Relaxed structures: Pb(001) on Al-ended Ti2AlC(0001) (211 MAX structure)

The metal film is strained to fit the substrate, and the learned potential PET-MAD placed it. DFT then relaxed the substrate's upper half and the film's two nearest planes, with the rest of the film rigid.

The interface (24 Al, 24 C, 32 Pb and 48 Ti atoms), relaxed in r2SCAN+rVV10:
128
Lattice="-1.5247 -7.9226 0 12.1977 0 0 0 0 32.752" pbc="T T F"
Ti 1.524 -6.162 5.5
Ti 4.574 -6.162 5.5
Ti 7.623 -6.162 5.5
Ti 10.672 -6.162 5.5
Ti -0.001 -3.521 5.5
Ti 3.049 -3.521 5.5
Ti 6.098 -3.521 5.5
Ti 9.148 -3.521 5.5
Ti 1.524 -0.88 5.5
Ti 4.574 -0.88 5.5
Ti 7.623 -0.88 5.5
Ti 10.672 -0.88 5.5
C -0.001 -5.282 6.618
C 3.049 -5.282 6.618
C 6.098 -5.282 6.618
C 9.148 -5.282 6.618
C 1.524 -2.641 6.618
C 4.574 -2.641 6.618
C 7.623 -2.641 6.618
C 10.672 -2.641 6.618
C -0.001 0 6.618
C 3.049 0 6.618
C 6.098 0 6.618
C 9.148 0 6.618
Ti -0.001 -7.043 7.792
Ti 3.049 -7.043 7.792
Ti 6.098 -7.043 7.792
Ti 9.148 -7.043 7.792
Ti 1.524 -4.402 7.792
Ti 4.573 -4.402 7.792
Ti 7.623 -4.402 7.792
Ti 10.672 -4.402 7.792
Ti -0.001 -1.761 7.792
Ti 3.049 -1.761 7.792
Ti 6.098 -1.761 7.792
Ti 9.148 -1.761 7.792
Al 1.525 -6.162 10.059
Al 4.574 -6.162 10.059
Al 7.624 -6.162 10.059
Al 10.673 -6.162 10.059
Al 0 -3.521 10.059
Al 3.049 -3.521 10.059
Al 6.099 -3.521 10.059
Al 9.148 -3.521 10.059
Al 1.525 -0.88 10.059
Al 4.574 -0.88 10.059
Al 7.624 -0.88 10.059
Al 10.673 -0.88 10.059
Ti -0.001 -7.037 12.338
Ti 3.048 -7.035 12.346
Ti 6.095 -7.042 12.343
Ti 9.142 -7.04 12.338
Ti 1.527 -4.396 12.345
Ti 7.617 -4.401 12.341
Ti 10.669 -4.398 12.334
Ti 0 -1.756 12.337
Ti 3.049 -1.758 12.346
Ti 6.093 -1.761 12.346
Ti 9.142 -1.758 12.339
Ti 4.571 -4.398 12.35
C 1.522 -7.915 13.484
C 4.572 -7.92 13.488
C 7.62 -7.921 13.488
C 10.67 -7.918 13.477
C -0.002 -5.276 13.478
C 3.047 -5.275 13.498
C 6.099 -5.283 13.489
C 9.142 -5.279 13.481
C 1.527 -2.636 13.487
C 4.571 -2.639 13.498
C 7.619 -2.642 13.486
C 10.669 -2.636 13.476
Ti 1.515 -6.155 14.646
Ti 7.622 -6.165 14.643
Ti 10.668 -6.154 14.632
Ti -0.005 -3.513 14.633
Ti 9.149 -3.52 14.63
Ti 1.521 -0.87 14.64
Ti 4.57 -0.87 14.639
Ti 7.62 -0.886 14.642
Ti 10.675 -0.877 14.634
Ti 4.578 -6.158 14.652
Ti 3.047 -3.515 14.66
Ti 6.101 -3.527 14.655
Al 3.066 -6.976 16.85
Al 10.746 -4.416 16.839
Al 0.064 -1.805 16.849
Al 5.996 -1.823 16.85
Al -0.018 -7.073 16.865
Al 5.997 -7.064 16.876
Al 9.233 -7.024 16.859
Al 1.464 -4.409 16.896
Al 4.577 -4.423 16.911
Al 7.61 -4.337 16.891
Al 3.028 -1.704 16.883
Al 9.194 -1.713 16.878
Pb 7.509 -6.184 19.264
Pb 9.383 -3.436 19.315
Pb 7.15 -1.021 19.322
Pb -0.165 -5.646 19.434
Pb 1.813 -2.766 19.424
Pb 11.374 -0.601 19.402
Pb 3.865 -0.03 19.428
Pb 4.643 -4.492 19.837
Pb 2.13 -5.254 21.891
Pb 7.133 -3.942 22.045
Pb 4.525 -1.947 21.995
Pb 1.622 -0.246 22.025
Pb 4.909 -6.983 22.057
Pb 9.797 -6.018 22.062
Pb -0.393 -3.093 22.12
Pb 9.224 -0.971 22.094
Pb 2.551 -7.474 24.638
Pb 7.315 -6.484 24.638
Pb -0.118 -5.494 24.638
Pb 4.647 -4.503 24.638
Pb 9.412 -3.513 24.638
Pb 1.979 -2.523 24.638
Pb 6.744 -1.532 24.638
Pb 11.508 -0.542 24.638
Pb 4.933 -6.979 27.115
Pb 9.698 -5.989 27.115
Pb 2.265 -4.998 27.115
Pb 7.03 -4.008 27.115
Pb -0.403 -3.018 27.115
Pb 4.361 -2.028 27.115
Pb 9.126 -1.037 27.115
Pb 1.693 -0.047 27.115

The substrate's slab alone (24 Al, 24 C and 48 Ti atoms), relaxed in r2SCAN+rVV10:
96
Lattice="-1.5247 -7.9226 0 12.1977 0 0 0 0 32.752" pbc="T T F"
Ti 1.524 -6.162 5.5
Ti 4.574 -6.162 5.5
Ti 7.623 -6.162 5.5
Ti 10.672 -6.162 5.5
Ti -0.001 -3.521 5.5
Ti 3.049 -3.521 5.5
Ti 6.098 -3.521 5.5
Ti 9.148 -3.521 5.5
Ti 1.524 -0.88 5.5
Ti 4.574 -0.88 5.5
Ti 7.623 -0.88 5.5
Ti 10.672 -0.88 5.5
C -0.001 -5.282 6.618
C 3.049 -5.282 6.618
C 6.098 -5.282 6.618
C 9.148 -5.282 6.618
C 1.524 -2.641 6.618
C 4.574 -2.641 6.618
C 7.623 -2.641 6.618
C 10.672 -2.641 6.618
C -0.001 0 6.618
C 3.049 0 6.618
C 6.098 0 6.618
C 9.148 0 6.618
Ti -0.001 -7.043 7.792
Ti 3.049 -7.043 7.792
Ti 6.098 -7.043 7.792
Ti 9.148 -7.043 7.792
Ti 1.524 -4.402 7.792
Ti 4.573 -4.402 7.792
Ti 7.623 -4.402 7.792
Ti 10.672 -4.402 7.792
Ti -0.001 -1.761 7.792
Ti 3.049 -1.761 7.792
Ti 6.098 -1.761 7.792
Ti 9.148 -1.761 7.792
Al 1.525 -6.162 10.059
Al 4.574 -6.162 10.059
Al 7.624 -6.162 10.059
Al 10.673 -6.162 10.059
Al 0 -3.521 10.059
Al 3.049 -3.521 10.059
Al 6.099 -3.521 10.059
Al 9.148 -3.521 10.059
Al 1.525 -0.88 10.059
Al 4.574 -0.88 10.059
Al 7.624 -0.88 10.059
Al 10.673 -0.88 10.059
Ti 0 -7.042 12.334
Ti 3.049 -7.042 12.334
Ti 6.099 -7.042 12.334
Ti 9.148 -7.042 12.334
Ti 1.525 -4.401 12.334
Ti 4.574 -4.401 12.334
Ti 7.624 -4.401 12.334
Ti 10.673 -4.401 12.334
Ti 0 -1.76 12.334
Ti 3.049 -1.76 12.334
Ti 6.099 -1.76 12.334
Ti 9.148 -1.76 12.334
C 0 -5.282 13.472
C 3.049 -5.282 13.472
C 6.098 -5.282 13.472
C 9.148 -5.282 13.472
C 1.524 -2.641 13.472
C 4.574 -2.641 13.472
C 7.623 -2.641 13.472
C 10.673 -2.641 13.472
C 0 0 13.472
C 3.049 0 13.472
C 6.098 0 13.472
C 9.148 0 13.472
Ti 1.524 -6.162 14.634
Ti 4.574 -6.162 14.634
Ti 7.623 -6.162 14.634
Ti 10.672 -6.162 14.634
Ti -0.001 -3.521 14.634
Ti 3.049 -3.521 14.634
Ti 6.098 -3.521 14.634
Ti 9.148 -3.521 14.634
Ti 1.524 -0.88 14.634
Ti 4.574 -0.88 14.634
Ti 7.623 -0.88 14.634
Ti 10.672 -0.88 14.634
Al 0 -7.042 16.864
Al 3.049 -7.042 16.864
Al 6.098 -7.042 16.864
Al 9.148 -7.042 16.864
Al 1.524 -4.401 16.864
Al 4.574 -4.401 16.864
Al 7.623 -4.401 16.864
Al 10.673 -4.401 16.864
Al 0 -1.76 16.864
Al 3.049 -1.76 16.864
Al 6.099 -1.76 16.864
Al 9.148 -1.76 16.864

The strained film alone (32 Pb atoms), relaxed in r2SCAN+rVV10:
32
Lattice="-1.5247 -7.9226 0 12.1977 0 0 0 0 32.752" pbc="T T F"
Pb 2.603 -7.524 19.061
Pb 7.368 -6.534 19.061
Pb -0.065 -5.543 19.061
Pb 4.7 -4.553 19.061
Pb 9.464 -3.563 19.061
Pb 2.031 -2.572 19.061
Pb 6.796 -1.582 19.061
Pb 11.561 -0.592 19.061
Pb 4.986 -7.029 21.392
Pb 9.751 -6.039 21.392
Pb 2.318 -5.048 21.392
Pb 7.082 -4.058 21.392
Pb -0.351 -3.068 21.392
Pb 4.414 -2.077 21.392
Pb 9.179 -1.087 21.392
Pb 1.746 -0.097 21.392
Pb 2.606 -7.522 24.11
Pb 7.37 -6.532 24.11
Pb -0.063 -5.542 24.11
Pb 4.702 -4.551 24.11
Pb 9.467 -3.561 24.11
Pb 2.034 -2.571 24.11
Pb 6.798 -1.58 24.11
Pb 11.563 -0.59 24.11
Pb 4.988 -7.027 26.587
Pb 9.753 -6.037 26.587
Pb 2.32 -5.046 26.587
Pb 7.084 -4.056 26.587
Pb -0.349 -3.066 26.587
Pb 4.416 -2.075 26.587
Pb 9.181 -1.085 26.587
Pb 1.748 -0.095 26.587
